Relaxed structures: Ca2Pd3Au

One point defect at a time was put into Ca2Pd3Au: Ca vacancy; Ca-on-Au antisite. The perfect cell has 24 atoms. Its lattice was held, and the atoms relaxed.

Ca2Pd3Au (R-3m), relaxed in PBEsol (our DFT code):
{"group": "R-3m", "cell": {"a": 5.44, "c": 13.265}, "sites": [["Au", "3a", 0, 0, 0], ["Ca", "6c", 0, 0, 0.3759], ["Pd", "9d", 0, 0.5, 0.5]]}

Ca2Pd3Au (R-3m), relaxed in rMS-RPBEl (VASP):
{"group": "R-3m", "cell": {"a": 5.514, "c": 13.397}, "sites": [["Au", "3a", 0, 0, 0], ["Ca", "6c", 0, 0, 0.3755], ["Pd", "9d", 0, 0.5, 0.5]]}

A neutral Ca vacancy in Ca2Pd3Au (R-3m), 24-atom cell, relaxed in r2SCAN (our DFT code):
{"group": "R3m", "cell": {"a": 10.977, "c": 13.357}, "sites": [["Au", "3a", 0, 0, 0], ["Au", "9b", 0.009, 0.5045, 0.9989], ["Ca", "3a", 0, 0, 0.4263], ["Ca", "9b", 0.0425, 0.5213, 0.3637], ["Ca", "9b", 0.1676, 0.3353, 0.9568], ["Pd", "9b", 0.0822, 0.1643, 0.1644], ["Pd", "9b", 0.168, 0.084, 0.8367], ["Pd", "18c", 0.077, 0.4077, 0.1647]]}

A neutral Ca vacancy in Ca2Pd3Au (R-3m), 24-atom cell, relaxed in PBEsol (our DFT code):
{"group": "R3m", "cell": {"a": 10.881, "c": 13.265}, "sites": [["Au", "3a", 0, 0, 0.0004], ["Au", "9b", 0.0072, 0.5036, 0.9989], ["Ca", "3a", 0, 0, 0.4205], ["Ca", "9b", 0.0384, 0.5192, 0.3649], ["Ca", "9b", 0.1674, 0.3349, 0.9568], ["Pd", "9b", 0.0823, 0.1646, 0.165], ["Pd", "9b", 0.1679, 0.0839, 0.8367], ["Pd", "18c", 0.0776, 0.4087, 0.1647]]}

A neutral Ca vacancy in Ca2Pd3Au (R-3m), 24-atom cell, relaxed in rMS-RPBEl (VASP):
{"group": "R3m", "cell": {"a": 11.027, "c": 13.397}, "sites": [["Au", "3a", 0, 0, 0.0009], ["Au", "9b", 0.0082, 0.5041, 0.9988], ["Ca", "3a", 0, 0, 0.419], ["Ca", "9b", 0.0414, 0.5207, 0.3644], ["Ca", "9b", 0.1669, 0.3339, 0.9573], ["Pd", "9b", 0.0821, 0.1642, 0.1654], ["Pd", "9b", 0.1682, 0.0841, 0.8377], ["Pd", "18c", 0.0769, 0.4075, 0.1642]]}

A neutral Ca-on-Au antisite in Ca2Pd3Au (R-3m), 24-atom cell, relaxed in r2SCAN (our DFT code):
{"group": "R-3m", "cell": {"a": 10.977, "c": 13.357}, "sites": [["Au", "9e", 0, 0.5, 0], ["Ca", "3a", 0, 0, 0], ["Ca", "6c", 0, 0, 0.3802], ["Ca", "18h", 0.0153, 0.5077, 0.3773], ["Pd", "18g", 0, 0.2502, 0.5], ["Pd", "18h", 0.0845, 0.169, 0.1654]]}

A neutral Ca-on-Au antisite in Ca2Pd3Au (R-3m), 24-atom cell, relaxed in PBEsol (our DFT code):
{"group": "R-3m", "cell": {"a": 10.881, "c": 13.265}, "sites": [["Au", "9e", 0, 0.5, 0], ["Ca", "3a", 0, 0, 0], ["Ca", "6c", 0, 0, 0.38], ["Ca", "18h", 0.0146, 0.5073, 0.3773], ["Pd", "18g", 0, 0.2504, 0.5], ["Pd", "18h", 0.0843, 0.1685, 0.166]]}

A neutral Ca-on-Au antisite in Ca2Pd3Au (R-3m), 24-atom cell, relaxed in rMS-RPBEl (VASP):
{"group": "R-3m", "cell": {"a": 11.027, "c": 13.397}, "sites": [["Au", "9e", 0, 0.5, 0], ["Ca", "3a", 0, 0, 0], ["Ca", "6c", 0, 0, 0.3804], ["Ca", "18h", 0.0158, 0.5079, 0.3771], ["Pd", "18g", 0, 0.2505, 0.5], ["Pd", "18h", 0.0845, 0.169, 0.1675]]}
